Relaxed structures from a DFT study of ZnMe2 adsorbed on α-cristobalite SiO2(101) with 2.4 OSiMe3 and 2.4 OH per nm²

They can include metastable forms and reference structures, such as a clean host or a free molecule. Learned potentials proposed many of the starting structures, and made any amorphous part.

A slab (C14H54O64Si36Zn), relaxed in r2SCAN+rVV10 with the first 40 atoms held:
169
Lattice="12.8567 0 0 -2.0524 12.6918 0 0 0 33" pbc="T T F"
H 7.08 2.814 5
H 3.353 5.987 5
H -0.375 9.16 5
H 8.755 12.333 5
H 1.73 0.184 5.474
H 10.859 3.357 5.474
H 7.132 6.53 5.474
H 3.405 9.703 5.474
O 5.86 1.102 6.332
O 2.133 4.275 6.332
O 11.262 7.448 6.332
O 7.535 10.621 6.332
Si 6.589 2.542 6.355
Si 2.862 5.715 6.355
Si -0.866 8.888 6.355
Si 8.264 12.061 6.355
Si 2.254 0.294 6.843
O 9.267 0.518 6.773
Si 11.383 3.467 6.843
O 5.539 3.691 6.773
Si 7.656 6.64 6.843
O 1.812 6.864 6.773
Si 3.929 9.813 6.843
O 10.941 10.037 6.773
O 0 2.816 6.898
O 9.129 5.989 6.898
O 5.402 9.162 6.898
O 1.675 12.335 6.898
Si 5.232 0.017 7.345
O 2.383 1.84 7.29
Si 1.505 3.19 7.345
O 11.512 5.013 7.29
Si 10.634 6.363 7.345
O 7.785 8.186 7.29
Si 6.907 9.536 7.345
O 4.058 11.358 7.29
O 7.806 2.577 7.414
O 4.078 5.75 7.414
O 0.351 8.923 7.414
O 9.48 12.096 7.414
Si 9.107 1.72 7.845
Si 5.375 4.892 7.845
Si 1.649 8.069 7.838
Si 10.778 11.236 7.842
O 10.408 2.676 7.866
O 6.682 5.843 7.866
O 2.957 9.016 7.864
O -0.774 12.19 7.865
O 5.285 0.646 8.836
O 1.508 3.806 8.848
O 10.658 6.992 8.834
O 6.946 10.151 8.843
O 8.935 1.125 9.335
O 5.164 4.3 9.33
O 1.433 7.487 9.324
O 10.574 10.608 9.312
O 2.175 11.383 10.195
Si 4.868 0.17 10.321
O 0.494 1.891 10.307
O 9.67 5.059 10.299
Si 10.296 6.551 10.342
O 5.975 8.197 10.291
Si 6.57 9.697 10.346
Si 1.133 3.371 10.363
O 3.683 6.965 10.594
O 7.38 3.793 10.676
O -0.059 10.059 10.664
O 11.119 0.603 10.782
Si 9.61 1.163 10.802
Si 5.857 4.314 10.788
Si 2.182 7.526 10.751
Si -1.559 10.646 10.756
O 3.75 1.162 10.931
O 0.059 4.388 11.019
O 9.18 7.536 10.968
O 5.451 10.687 10.959
Si 1.413 10.406 11.24
O 6.148 0.198 11.303
Si 12.623 0.861 11.326
O 2.457 3.42 11.285
Si 8.85 4.072 11.28
O 11.617 6.635 11.256
Si 5.128 7.223 11.27
O 7.864 9.78 11.304
O -1.459 12.163 11.296
O 9.632 2.671 11.399
O 5.898 5.809 11.412
O 2.246 9.026 11.366
O 8.74 0.221 11.774
O 5.032 3.331 11.758
O 1.364 6.579 11.758
O 10.44 9.735 11.769
Si 3.65 2.491 11.851
Si -0.025 5.76 11.871
Si 9.078 8.875 11.874
Si 5.341 12.024 11.865
O 1.373 11.075 12.72
O -0.153 1.381 12.845
O 8.763 4.708 12.791
O 5.005 7.829 12.767
H 0.933 11.927 12.808
H 8.332 5.568 12.873
H 4.627 8.707 12.875
H 11.984 1.86 13.28
H 0.084 8.558 13.341
O 3.374 2.038 13.369
O -0.277 5.503 13.436
O 8.811 8.439 13.4
O 5.135 11.606 13.402
H 7.471 1.845 13.639
H 5.717 1.705 13.733
H 8.417 11.548 13.732
H 11.258 8.338 13.815
H 10.064 1.861 13.924
H 3.738 5.084 13.91
H 11.134 3.298 13.994
H 10.065 11.053 14.134
C -0.571 8.259 14.163
C 6.639 1.547 14.287
H 0.851 3.657 14.331
H 5.174 4.194 14.411
H 6.041 9.685 14.514
C 9.03 11.048 14.488
C 10.449 2.659 14.564
H 2.314 6.925 14.593
C 4.141 4.423 14.683
Si -0.13 6.546 14.736
Si 3.162 2.844 14.82
Si 8.478 9.294 14.801
Si 4.847 12.466 14.805
H 6.391 8.03 15.009
H -0.421 8.991 14.962
H 2.522 11.627 14.998
H 0.87 2.078 15.112
H 6.642 2.221 15.146
C 1.342 3.063 15.101
Zn 9.019 3.837 15.102
C 6.668 9.075 15.163
H 7.347 5.758 15.278
H 10.995 2.215 15.4
C 1.613 6.625 15.376
H 8.992 11.649 15.398
H 9.208 0.318 15.519
H 4.161 4.987 15.617
C 3.426 11.58 15.607
H 10.547 5.896 15.684
H 3.702 10.524 15.701
H 1.96 5.687 15.802
C 7.7 4.966 15.945
C 11.583 5.858 16.029
C 6.303 12.496 15.962
H 1.158 3.533 16.071
H 10.493 8.62 16.127
H 3.28 0.818 16.232
C 3.764 1.797 16.235
H 11.836 4.814 16.233
H 1.655 7.385 16.162
C 9.412 8.58 16.24
H 6.441 9.328 16.201
H 4.841 1.643 16.256
H 6.821 4.399 16.26
H 6.626 11.514 16.303
H 9.119 7.546 16.428
H 3.202 11.956 16.605
H 8.053 0.379 16.844
H 8.109 5.443 16.84
H 11.636 6.414 16.967
H 9.148 9.158 17.131
H 3.481 2.297 17.166

A slab (C14H54O64Si36Zn), relaxed in r2SCAN+rVV10 with the first 40 atoms held:
169
Lattice="12.8567 0 0 -2.0524 12.6918 0 0 0 33" pbc="T T F"
H 7.08 2.814 5
H 3.353 5.987 5
H -0.375 9.16 5
H 8.755 12.333 5
H 1.73 0.184 5.474
H 10.859 3.357 5.474
H 7.132 6.53 5.474
H 3.405 9.703 5.474
O 5.86 1.102 6.332
O 2.133 4.275 6.332
O 11.262 7.448 6.332
O 7.535 10.621 6.332
Si 6.589 2.542 6.355
Si 2.862 5.715 6.355
Si -0.866 8.888 6.355
Si 8.264 12.061 6.355
Si 2.254 0.294 6.843
O 9.267 0.518 6.773
Si 11.383 3.467 6.843
O 5.539 3.691 6.773
Si 7.656 6.64 6.843
O 1.812 6.864 6.773
Si 3.929 9.813 6.843
O 10.941 10.037 6.773
O 0 2.816 6.898
O 9.129 5.989 6.898
O 5.402 9.162 6.898
O 1.675 12.335 6.898
Si 5.232 0.017 7.345
O 2.383 1.84 7.29
Si 1.505 3.19 7.345
O 11.512 5.013 7.29
Si 10.634 6.363 7.345
O 7.785 8.186 7.29
Si 6.907 9.536 7.345
O 4.058 11.358 7.29
O 7.806 2.577 7.414
O 4.078 5.75 7.414
O 0.351 8.923 7.414
O 9.48 12.096 7.414
Si 9.104 1.723 7.834
Si 5.376 4.891 7.844
Si 1.65 8.066 7.843
Si 10.775 11.236 7.85
O 10.411 2.672 7.865
O 6.681 5.844 7.866
O 2.955 9.019 7.866
O -0.773 12.186 7.867
O 5.26 0.658 8.827
O 1.553 3.804 8.844
O 10.684 6.991 8.837
O 6.917 10.14 8.852
O 8.886 1.127 9.31
O 5.174 4.28 9.323
O 1.459 7.476 9.332
O 10.554 10.645 9.337
O 9.572 5.081 10.212
O 2.115 11.428 10.216
Si 4.829 0.213 10.314
O 0.489 1.895 10.274
Si 1.13 3.376 10.342
Si 10.233 6.553 10.325
O 5.852 8.239 10.298
Si 6.492 9.721 10.358
O 11.101 0.58 10.65
Si 9.607 1.174 10.75
O 7.366 3.73 10.726
O -0.131 10.098 10.724
Si 5.862 4.316 10.784
O 3.62 6.943 10.79
Si 2.122 7.535 10.802
Si -1.638 10.677 10.809
O 3.717 1.221 10.908
O 0.027 4.406 10.917
O 9.137 7.59 10.897
O 5.399 10.753 10.956
Si 1.358 10.436 11.243
O 6.113 0.266 11.28
Si 12.56 0.892 11.276
O 9.703 2.689 11.321
O 2.397 3.432 11.341
Si 8.858 4.065 11.253
O 5.947 5.832 11.341
O 11.497 6.573 11.329
Si 5.119 7.224 11.327
O 7.77 9.775 11.341
O 2.18 9.056 11.365
O -1.537 12.19 11.384
O 8.729 0.266 11.738
O 4.986 3.398 11.775
O 1.232 6.632 11.791
O 10.348 9.764 11.812
Si 5.309 12.102 11.845
Si 3.63 2.524 11.867
Si -0.098 5.714 11.862
Si 8.996 8.872 11.88
O 1.325 11.12 12.732
O 12.478 1.498 12.775
O 8.879 4.683 12.754
O 5.178 7.792 12.835
H 0.858 11.962 12.814
H 12.107 2.377 12.899
H 8.323 5.446 12.936
H 4.447 8.265 13.258
O 3.394 2.031 13.38
H 7.578 2.231 13.384
O -0.285 5.254 13.39
O 8.743 8.372 13.378
O 5.098 11.812 13.411
H -0.091 8.215 13.67
H 3.246 5.105 13.873
H 11.024 8.014 13.855
H 2.577 8.331 13.932
H 5.945 1.894 13.957
H 6.642 6.232 14.122
H 6.253 9.802 14.143
C 6.999 1.857 14.232
H 3.663 9.743 14.15
H 4.837 4.489 14.337
C -0.876 7.865 14.351
H 7.848 12.034 14.394
H 9.83 1.092 14.531
H 0.725 3.375 14.525
C 3.787 4.539 14.638
C 2.902 9.114 14.626
Si 7.554 0.135 14.68
Si 3.117 2.81 14.836
Si -0.516 6.098 14.813
Si 8.001 8.174 14.85
C 9.411 0.162 14.923
H 0.935 1.698 15.026
H 10.111 5.074 15.044
H 8.075 5.671 15.029
C 7.311 6.446 14.959
Zn 1.404 10.284 14.975
H 7.166 2.555 15.058
C 6.651 9.424 15.083
H -1 11.007 15.078
H 0.047 12.417 15.127
C 1.294 2.717 15.182
H -0.855 8.509 15.233
H 1.848 6.611 15.344
H 3.332 8.642 15.51
C -0.075 11.4 15.512
H 3.735 5.106 15.569
H 5.819 8.975 15.63
C 10.994 5.157 15.681
H 7.015 10.271 15.665
H 11.353 4.141 15.87
C 1.012 6.152 15.871
H 6.701 6.372 15.864
H 9.688 0.092 15.978
H 3.511 12.13 15.95
H 5.09 1.982 16.127
H 9.727 9.43 16.102
C 4.006 1.937 16.215
H 1.078 2.991 16.217
H 1.329 5.178 16.24
C 9.244 8.455 16.208
C 4.583 12.164 16.156
H 3.709 0.889 16.291
H 10.019 7.693 16.255
H 4.907 11.153 16.406
H 10.704 5.588 16.64
H -0.218 11.476 16.592
H 0.792 6.783 16.738
H 6.782 0.105 17.035
H 3.729 2.418 17.158
H 8.714 8.453 17.165

A slab (C14H54O64Si36Zn), relaxed in r2SCAN+rVV10 with the first 40 atoms held:
169
Lattice="12.8567 0 0 -2.0524 12.6918 0 0 0 33" pbc="T T F"
H 7.08 2.814 5
H 3.353 5.987 5
H -0.375 9.16 5
H 8.755 12.333 5
H 1.73 0.184 5.474
H 10.859 3.357 5.474
H 7.132 6.53 5.474
H 3.405 9.703 5.474
O 5.86 1.102 6.332
O 2.133 4.275 6.332
O 11.262 7.448 6.332
O 7.535 10.621 6.332
Si 6.589 2.542 6.355
Si 2.862 5.715 6.355
Si -0.866 8.888 6.355
Si 8.264 12.061 6.355
Si 2.254 0.294 6.843
O 9.267 0.518 6.773
Si 11.383 3.467 6.843
O 5.539 3.691 6.773
Si 7.656 6.64 6.843
O 1.812 6.864 6.773
Si 3.929 9.813 6.843
O 10.941 10.037 6.773
O 0 2.816 6.898
O 9.129 5.989 6.898
O 5.402 9.162 6.898
O 1.675 12.335 6.898
Si 5.232 0.017 7.345
O 2.383 1.84 7.29
Si 1.505 3.19 7.345
O 11.512 5.013 7.29
Si 10.634 6.363 7.345
O 7.785 8.186 7.29
Si 6.907 9.536 7.345
O 4.058 11.358 7.29
O 7.806 2.577 7.414
O 4.078 5.75 7.414
O 0.351 8.923 7.414
O 9.48 12.096 7.414
Si 9.104 1.723 7.834
Si 5.376 4.891 7.845
Si 1.65 8.066 7.843
Si 10.775 11.236 7.85
O 10.411 2.672 7.865
O 6.681 5.844 7.866
O 2.955 9.019 7.866
O -0.773 12.186 7.867
O 5.261 0.658 8.827
O 1.553 3.804 8.844
O 10.684 6.991 8.836
O 6.917 10.139 8.853
O 8.887 1.127 9.31
O 5.175 4.281 9.324
O 1.458 7.476 9.332
O 10.553 10.645 9.337
O 9.577 5.077 10.21
O 2.119 11.425 10.214
Si 4.832 0.21 10.314
O 0.494 1.891 10.274
Si 1.133 3.373 10.343
Si 10.236 6.551 10.325
O 5.855 8.236 10.3
Si 6.494 9.719 10.359
O 11.104 0.581 10.649
Si 9.609 1.173 10.749
O 7.368 3.733 10.725
O -0.13 10.098 10.719
Si 5.864 4.315 10.784
O 3.621 6.944 10.787
Si 2.123 7.533 10.801
Si -1.637 10.675 10.809
O 3.719 1.217 10.908
O 0.029 4.402 10.919
O 9.138 7.584 10.898
O 5.401 10.748 10.959
Si 1.359 10.434 11.241
O 6.115 0.262 11.28
Si 12.562 0.891 11.276
O 9.703 2.687 11.323
O 2.402 3.43 11.339
Si 8.861 4.065 11.252
O 5.945 5.83 11.345
O 11.501 6.571 11.326
Si 5.119 7.222 11.328
O 7.774 9.773 11.34
O 2.178 9.053 11.367
O -1.538 12.187 11.386
O 8.732 0.262 11.736
O 4.99 3.393 11.775
O 1.236 6.628 11.791
O 10.352 9.759 11.811
Si 5.312 12.099 11.846
Si 3.633 2.521 11.866
Si -0.095 5.711 11.862
Si 8.999 8.868 11.88
O 1.322 11.121 12.729
O 12.48 1.498 12.775
O 8.884 4.684 12.752
O 5.173 7.789 12.837
H 0.854 11.962 12.808
H 12.111 2.378 12.898
H 8.331 5.45 12.933
H 4.448 8.277 13.252
O 3.397 2.027 13.379
H 7.59 2.233 13.393
O -0.286 5.252 13.39
O 8.745 8.368 13.377
O 5.103 11.811 13.412
H -0.088 8.216 13.669
H 3.285 5.097 13.892
H 11.028 8.009 13.856
H 2.576 8.347 13.936
H 5.956 1.892 13.962
H 6.644 6.224 14.121
H 6.261 9.801 14.144
C 7.011 1.856 14.239
H 3.659 9.759 14.16
H 4.866 4.462 14.36
C -0.87 7.865 14.351
H 7.855 12.007 14.41
H 9.848 1.068 14.484
H 0.739 3.382 14.521
C 2.897 9.129 14.632
Si 7.567 0.132 14.681
C 3.815 4.521 14.656
Si 3.126 2.798 14.84
Si -0.505 6.099 14.813
Si 8.004 8.167 14.849
C 9.425 0.156 14.911
H 0.935 1.705 15.027
H 8.079 5.663 15.025
C 7.315 6.438 14.957
Zn 1.391 10.292 14.972
H 7.174 2.551 15.068
H 10.121 5.082 15.07
C 6.65 9.413 15.084
H -1.019 10.995 15.066
H 0.014 12.414 15.104
C 1.301 2.722 15.181
H -0.851 8.509 15.233
H 1.867 6.601 15.318
H 3.323 8.657 15.518
C -0.099 11.4 15.498
H 3.763 5.084 15.59
H 5.813 8.96 15.619
C 11.012 5.16 15.695
H 7.01 10.254 15.678
H 11.37 4.143 15.879
C 1.032 6.155 15.858
H 6.708 6.363 15.864
H 9.707 0.121 15.966
H 3.534 12.118 15.963
H 5.089 1.946 16.128
H 9.734 9.42 16.098
C 4.004 1.903 16.212
H 1.085 2.999 16.216
H 1.344 5.184 16.237
C 9.247 8.447 16.206
C 4.607 12.16 16.163
H 3.703 0.855 16.27
H 10.02 7.682 16.255
H 4.938 11.152 16.415
H -0.244 11.483 16.578
H 10.735 5.592 16.658
H 0.825 6.799 16.719
H 6.806 0.105 17.038
H 3.725 2.372 17.16
H 8.718 8.449 17.164

A slab (C14H54O64Si36Zn), relaxed in r2SCAN+rVV10 with the first 40 atoms held:
169
Lattice="12.8567 0 0 -2.0524 12.6918 0 0 0 33" pbc="T T F"
H 7.08 2.814 5
H 3.353 5.987 5
H -0.375 9.16 5
H 8.755 12.333 5
H 1.73 0.184 5.474
H 10.859 3.357 5.474
H 7.132 6.53 5.474
H 3.405 9.703 5.474
O 5.86 1.102 6.332
O 2.133 4.275 6.332
O 11.262 7.448 6.332
O 7.535 10.621 6.332
Si 6.589 2.542 6.355
Si 2.862 5.715 6.355
Si -0.866 8.888 6.355
Si 8.264 12.061 6.355
Si 2.254 0.294 6.843
O 9.267 0.518 6.773
Si 11.383 3.467 6.843
O 5.539 3.691 6.773
Si 7.656 6.64 6.843
O 1.812 6.864 6.773
Si 3.929 9.813 6.843
O 10.941 10.037 6.773
O 0 2.816 6.898
O 9.129 5.989 6.898
O 5.402 9.162 6.898
O 1.675 12.335 6.898
Si 5.232 0.017 7.345
O 2.383 1.84 7.29
Si 1.505 3.19 7.345
O 11.512 5.013 7.29
Si 10.634 6.363 7.345
O 7.785 8.186 7.29
Si 6.907 9.536 7.345
O 4.058 11.358 7.29
O 7.806 2.577 7.414
O 4.078 5.75 7.414
O 0.351 8.923 7.414
O 9.48 12.096 7.414
Si 9.103 1.723 7.838
Si 5.376 4.89 7.843
Si 1.652 8.066 7.845
Si 10.777 11.238 7.846
O 10.412 2.67 7.865
O 6.68 5.844 7.865
O 2.954 9.021 7.866
O -0.772 12.188 7.866
O 5.257 0.644 8.834
O 1.548 3.803 8.843
O 10.691 6.99 8.837
O 6.91 10.152 8.847
O 8.886 1.143 9.323
O 5.171 4.262 9.313
O 1.476 7.473 9.335
O 10.565 10.646 9.332
O 9.621 5.04 10.199
Si 4.885 0.207 10.341
O 0.564 1.855 10.292
Si 1.163 3.354 10.345
Si 10.265 6.518 10.322
O 5.89 8.238 10.303
O 2.199 11.409 10.298
Si 6.527 9.719 10.36
O 11.131 0.619 10.6
O 7.39 3.714 10.673
O -0.085 10.134 10.689
Si 9.629 1.181 10.753
Si 5.89 4.303 10.759
O 3.657 6.95 10.783
Si 2.15 7.513 10.803
Si -1.607 10.662 10.794
O 0.043 4.352 10.944
O 9.148 7.518 10.92
O 3.77 1.199 10.956
O 5.45 10.737 11.007
Si 8.863 4.062 11.246
O 6.2 0.288 11.263
Si 12.577 0.88 11.272
O 2.45 3.436 11.313
O 5.99 5.82 11.296
O 11.539 6.545 11.312
Si 5.162 7.209 11.324
O 7.846 9.77 11.289
Si 1.387 10.42 11.284
O 9.695 2.681 11.369
O 2.175 9.021 11.398
O -1.56 12.159 11.414
O 8.806 0.235 11.756
O 5.029 3.393 11.771
O 1.276 6.575 11.776
Si 9.04 8.839 11.85
O 10.418 9.687 11.769
Si 3.668 2.53 11.873
Si -0.067 5.679 11.863
Si 5.367 12.104 11.867
O 8.826 4.73 12.727
O 12.455 1.486 12.77
H 8.4 5.589 12.817
O 5.242 7.734 12.841
O 1.304 11.056 12.795
H 12.075 2.363 12.879
H 0.873 11.916 12.877
H 4.517 8.206 13.277
O 3.408 2.081 13.396
H 7.554 2.204 13.365
O -0.263 5.241 13.396
O 8.757 8.367 13.36
O 5.122 11.836 13.432
H -0.028 8.173 13.675
H 5.865 1.976 13.817
H 3.055 5.187 13.774
H 11.078 7.991 13.77
H 2.599 8.202 13.91
H 3.661 9.644 13.992
H 9.181 11.38 14.015
C 6.889 1.897 14.177
H 4.694 4.663 14.174
C -0.852 7.848 14.321
H 6.25 9.993 14.34
H 0.653 3.322 14.51
C 3.659 4.669 14.525
H 10.588 10.443 14.504
H 9.773 0.553 14.567
C 2.981 8.996 14.557
Si 7.332 0.179 14.737
Si 3.084 2.917 14.811
Si -0.547 6.076 14.813
Si 8.54 9.125 14.835
C 9.557 10.685 14.77
H 0.989 1.668 15.014
H 7.029 2.622 14.983
H 10.016 5.159 15.013
H 6.229 8.41 15.112
C 6.725 9.383 15.108
Zn 1.547 10.163 15.111
C 1.272 2.712 15.166
H -0.863 8.511 15.189
H -0.171 12.046 15.311
C 9.082 0.251 15.357
H 3.625 5.259 15.443
H 3.528 8.546 15.389
H 1.766 6.647 15.493
C 10.921 5.145 15.623
H 11.233 4.101 15.723
H 9.575 11.215 15.724
H 3.109 12.203 15.69
H 7.379 12.001 15.773
C 0.924 6.127 15.95
C 0.231 11.276 15.977
C 4.146 12.171 16.033
H 9.139 1.007 16.147
H 5.088 2.204 16.132
H 8.615 7.023 16.13
H 6.55 9.852 16.08
C 4.006 2.168 16.239
H 1.041 2.97 16.202
C 9.096 8.001 16.209
H 4.406 11.128 16.229
H 1.262 5.152 16.293
H 10.171 7.847 16.258
H -0.619 10.69 16.337
H 3.707 1.132 16.402
H 10.682 5.518 16.619
H 0.628 6.705 16.832
H 0.661 11.779 16.847
H 6.249 0.03 16.974
H 3.74 2.728 17.141
H 8.78 8.441 17.16

A slab (C12H48O64Si36), relaxed in r2SCAN+rVV10 with the first 40 atoms held:
160
Lattice="12.8567 0 0 -2.0524 12.6918 0 0 0 29" pbc="T T F"
H 7.08 2.814 5
H 3.353 5.987 5
H -0.375 9.16 5
H 8.755 12.333 5
H 1.73 0.184 5.474
H 10.859 3.357 5.474
H 7.132 6.53 5.474
H 3.405 9.703 5.474
O 5.86 1.102 6.332
O 2.133 4.275 6.332
O 11.262 7.448 6.332
O 7.535 10.621 6.332
Si 6.589 2.542 6.355
Si 2.862 5.715 6.355
Si -0.866 8.888 6.355
Si 8.264 12.061 6.355
Si 2.254 0.294 6.843
O 9.267 0.518 6.773
Si 11.383 3.467 6.843
O 5.539 3.691 6.773
Si 7.656 6.64 6.843
O 1.812 6.864 6.773
Si 3.929 9.813 6.843
O 10.941 10.037 6.773
O 0 2.816 6.898
O 9.129 5.989 6.898
O 5.402 9.162 6.898
O 1.675 12.335 6.898
Si 5.232 0.017 7.345
O 2.383 1.84 7.29
Si 1.505 3.19 7.345
O 11.512 5.013 7.29
Si 10.634 6.363 7.345
O 7.785 8.186 7.29
Si 6.907 9.536 7.345
O 4.058 11.358 7.29
O 7.806 2.577 7.414
O 4.078 5.75 7.414
O 0.351 8.923 7.414
O 9.48 12.096 7.414
Si 9.103 1.722 7.841
Si 5.376 4.891 7.85
Si 1.648 8.069 7.84
Si 10.778 11.237 7.849
O 10.411 2.669 7.866
O 6.681 5.844 7.866
O 2.957 9.015 7.865
O -0.773 12.19 7.865
O 5.279 0.639 8.835
O 1.534 3.802 8.846
O 10.679 6.987 8.834
O 6.94 10.148 8.845
O 8.875 1.145 9.327
O 5.181 4.296 9.338
O 1.418 7.493 9.326
O 10.583 10.643 9.338
O 9.609 5.058 10.249
O 2.151 11.403 10.245
Si 4.851 0.191 10.324
O 0.484 1.884 10.285
Si 1.119 3.368 10.346
Si 10.254 6.539 10.324
O 5.89 8.228 10.282
Si 6.523 9.712 10.344
O 3.629 6.95 10.647
O 11.083 0.602 10.657
Si 9.584 1.181 10.775
O 7.36 3.779 10.758
Si 5.846 4.33 10.812
Si 2.132 7.528 10.772
O -0.096 10.122 10.759
Si -1.609 10.676 10.812
O 3.734 1.207 10.895
O 0.016 4.385 10.946
O 9.137 7.553 10.896
O 5.418 10.731 10.936
O 6.128 0.245 11.307
Si 12.544 0.89 11.287
O 2.4 3.422 11.326
Si 8.852 4.084 11.302
O 11.535 6.598 11.301
Si 5.088 7.236 11.282
O 7.8 9.768 11.328
Si 1.397 10.429 11.3
O 9.653 2.681 11.386
O 5.885 5.838 11.402
O 2.201 9.028 11.384
O -1.566 12.184 11.401
O 8.732 0.244 11.764
O 4.979 3.382 11.786
O 1.283 6.59 11.762
O 10.379 9.731 11.787
Si 3.623 2.505 11.853
Si -0.078 5.724 11.853
Si 9.025 8.852 11.855
Si 5.323 12.063 11.852
O 12.454 1.496 12.788
O 8.867 4.723 12.795
O 4.991 7.843 12.781
O 1.414 11.07 12.792
H 12.061 2.365 12.908
H 8.519 5.613 12.912
H 4.599 8.714 12.899
H 1.059 11.957 12.908
O 3.358 1.989 13.354
O -0.289 5.333 13.395
O 8.762 8.335 13.356
O 5.117 11.654 13.39
H 7.446 2.001 13.645
H -0.006 8.387 13.607
H 5.72 1.692 13.838
H 11.132 8.066 13.841
H 3.684 4.995 14.099
H 9.02 11.352 14.073
C 6.687 1.61 14.33
C -0.747 7.996 14.313
H 0.821 3.539 14.389
H 6.196 9.842 14.401
H 5.115 4.096 14.594
H 10.474 10.489 14.567
Si 3.115 2.693 14.85
C 4.07 4.294 14.843
Si -0.283 6.257 14.787
H 2.138 6.756 14.812
Si 8.509 9.045 14.848
C 9.427 10.666 14.821
Si 5.077 12.555 14.796
H 9.545 0.374 14.92
H 0.815 1.89 15.013
H 6.228 8.186 15.003
C 1.288 2.869 15.111
C 6.678 9.175 15.114
H 6.687 2.264 15.205
H -0.732 8.659 15.181
H 2.886 11.589 15.397
H 10.406 5.298 15.473
C 1.415 6.373 15.536
C 6.747 12.662 15.607
H 4.042 4.796 15.812
H 9.394 11.177 15.786
H 1.788 5.429 15.925
C 11.399 5.366 15.919
C 3.867 11.643 15.872
H 4.225 10.619 16.003
H 7.113 11.711 15.989
H 3.263 0.567 16.105
H 1.08 3.245 16.116
H 11.764 4.347 16.067
H 8.711 6.938 16.129
H 6.461 9.531 16.124
H 4.798 1.432 16.207
C 3.719 1.556 16.19
H 10.231 7.833 16.201
C 9.149 7.936 16.195
H 1.378 7.086 16.366
H 8.726 0.663 16.451
H 11.306 5.837 16.899
H 3.748 12.087 16.862
H 3.414 1.971 17.155
H 8.847 8.358 17.158
